Relaxed surfaces of CdInZnCu3 (P63mc)

Miller indices refer to the conventional cell with roughly a = 5.1 Å, c = 8.0 Å. A slab's termination, or an adsorbate's site, needn't be the most stable one. Unless it was free, the lattice is the bulk crystal's, which may come from another functional.

A (10-10) slab (4 Cd, 12 Cu, 4 In and 4 Zn atoms), relaxed in RPBE:
24
Lattice="5.2147 0 0 0 8.2066 0 0 0 21.9533" pbc="T T F"
In 0 7.725 7.138
Cd 0 4.594 7.171
Cu 2.607 6.195 7.279
Cu 1.225 2.045 7.982
Cu 3.99 2.045 7.982
Zn 2.607 4.076 8.489
Zn 2.607 0.038 8.586
Cu 1.308 6.144 9.584
Cu 3.907 6.144 9.584
Cd 0 0.462 10.235
Cu 2.607 2.069 10.175
In 0 3.599 10.228
Cd 2.607 4.566 11.718
In 2.607 7.702 11.726
Cu 0 6.172 11.778
Cu 1.3 2.04 12.37
Cu 3.915 2.04 12.37
Zn 0 4.142 13.367
Zn 0 8.179 13.465
Cu 1.383 6.149 13.971
Cu 3.832 6.149 13.971
Cu 0 2.092 14.675
Cd 2.607 0.491 14.783
In 2.607 3.622 14.815

A (10-10) slab with H added as an adsorbate (4 Cd, 12 Cu, 1 H, 4 In and 4 Zn atoms), relaxed in RPBE with the first 12 atoms held:
25
Lattice="5.2147 0 0 0 8.2066 0 0 0 21.9533" pbc="T T F"
Cd 0 4.594 5.921
In 0 7.725 5.888
Cu 2.607 6.195 6.029
Cu 1.225 2.045 6.732
Cu 3.99 2.045 6.732
Zn 2.607 4.076 7.239
Zn 2.607 0.038 7.336
Cu 1.308 6.144 8.334
Cu 3.907 6.144 8.334
Cu 2.607 2.069 8.925
Cd 0 0.462 8.985
In 0 3.599 8.978
In 2.607 7.698 10.408
Cd 2.607 4.546 10.521
Cu 0 6.15 10.567
Cu 1.301 2.023 11.112
Cu 3.913 2.023 11.112
Zn 0 4.116 12.132
Zn 0 8.19 12.144
Cu 1.364 6.14 12.771
Cu 3.85 6.14 12.771
Cd 2.607 0.615 13.413
Cu 0 2.064 13.43
In 2.607 3.582 13.667
H 2.607 6.648 13.807

A (10-10) slab with H added as an adsorbate (4 Cd, 12 Cu, 1 H, 4 In and 4 Zn atoms), relaxed in RPBE with the first 12 atoms held:
25
Lattice="5.2147 0 0 0 8.2066 0 0 0 21.9533" pbc="T T F"
Cd 0 4.594 5.921
In 0 7.725 5.888
Cu 2.607 6.195 6.029
Cu 1.225 2.045 6.732
Cu 3.99 2.045 6.732
Zn 2.607 4.076 7.239
Zn 2.607 0.038 7.336
Cu 1.308 6.144 8.334
Cu 3.907 6.144 8.334
Cu 2.607 2.069 8.925
Cd 0 0.462 8.985
In 0 3.599 8.978
Cd 2.622 4.565 10.444
Cu 5.188 6.273 10.529
In 2.606 7.713 10.45
Cu 1.3 2.054 11.133
Cu 3.899 2.043 11.21
Zn 0.044 4.165 11.969
Zn 0.073 0.038 12.269
Cu 1.407 6.161 12.695
Cu 3.87 6.158 12.727
Cd 2.708 0.456 13.512
Cu 5.167 2.205 13.51
In 2.652 3.684 13.643
H 0.967 2.836 14.605

A (10-10) slab with CH3 added as an adsorbate (1 C, 4 Cd, 12 Cu, 3 H, 4 In and 4 Zn atoms), relaxed in RPBE with the first 12 atoms held:
28
Lattice="5.2147 0 0 0 8.2066 0 0 0 21.9533" pbc="T T F"
Cd 0 4.594 5.921
In 0 7.725 5.888
Cu 2.607 6.195 6.029
Cu 1.225 2.045 6.732
Cu 3.99 2.045 6.732
Zn 2.607 4.076 7.239
Zn 2.607 0.038 7.336
Cu 1.308 6.144 8.334
Cu 3.907 6.144 8.334
Cu 2.607 2.069 8.925
Cd 0 0.462 8.985
In 0 3.599 8.978
Cd 2.606 4.566 10.393
In 2.609 7.708 10.417
Cu 5.213 6.161 10.52
Cu 1.299 2.055 11.198
Cu 3.923 2.055 11.183
Zn 0.001 4.101 12.147
Zn 0.004 0.019 12.184
Cu 1.373 6.157 12.684
Cu 3.847 6.159 12.686
Cd 2.607 0.471 13.426
In 2.604 3.655 13.446
Cu 5.14 2.067 13.701
C 5.136 1.988 15.706
H 0.632 1.229 16.057
H 4.142 1.741 16.103
H 0.22 2.97 16.098

A (10-10) slab with CH3 added as an adsorbate (1 C, 4 Cd, 12 Cu, 3 H, 4 In and 4 Zn atoms), relaxed in RPBE with the first 12 atoms held:
28
Lattice="5.2147 0 0 0 8.2066 0 0 0 21.9533" pbc="T T F"
Cd 0 4.594 5.921
In 0 7.725 5.888
Cu 2.607 6.195 6.029
Cu 1.225 2.045 6.732
Cu 3.99 2.045 6.732
Zn 2.607 4.076 7.239
Zn 2.607 0.038 7.336
Cu 1.308 6.144 8.334
Cu 3.907 6.144 8.334
Cu 2.607 2.069 8.925
Cd 0 0.462 8.985
In 0 3.599 8.978
In 2.59 7.682 10.43
Cd 2.601 4.523 10.522
Cu 5.213 6.109 10.504
Cu 1.291 2.037 11.072
Cu 3.891 2.055 11.202
Zn 5.173 8.162 12.118
Zn 5.14 4.116 12.202
Cu 1.333 6.152 12.688
Cu 3.786 6.161 12.667
Cd 2.621 0.507 13.449
Cu 0.259 2.014 13.382
In 2.444 3.84 13.834
C 3.01 3.784 16.002
H 3.61 2.894 16.218
H 3.581 4.693 16.225
H 2.082 3.763 16.586
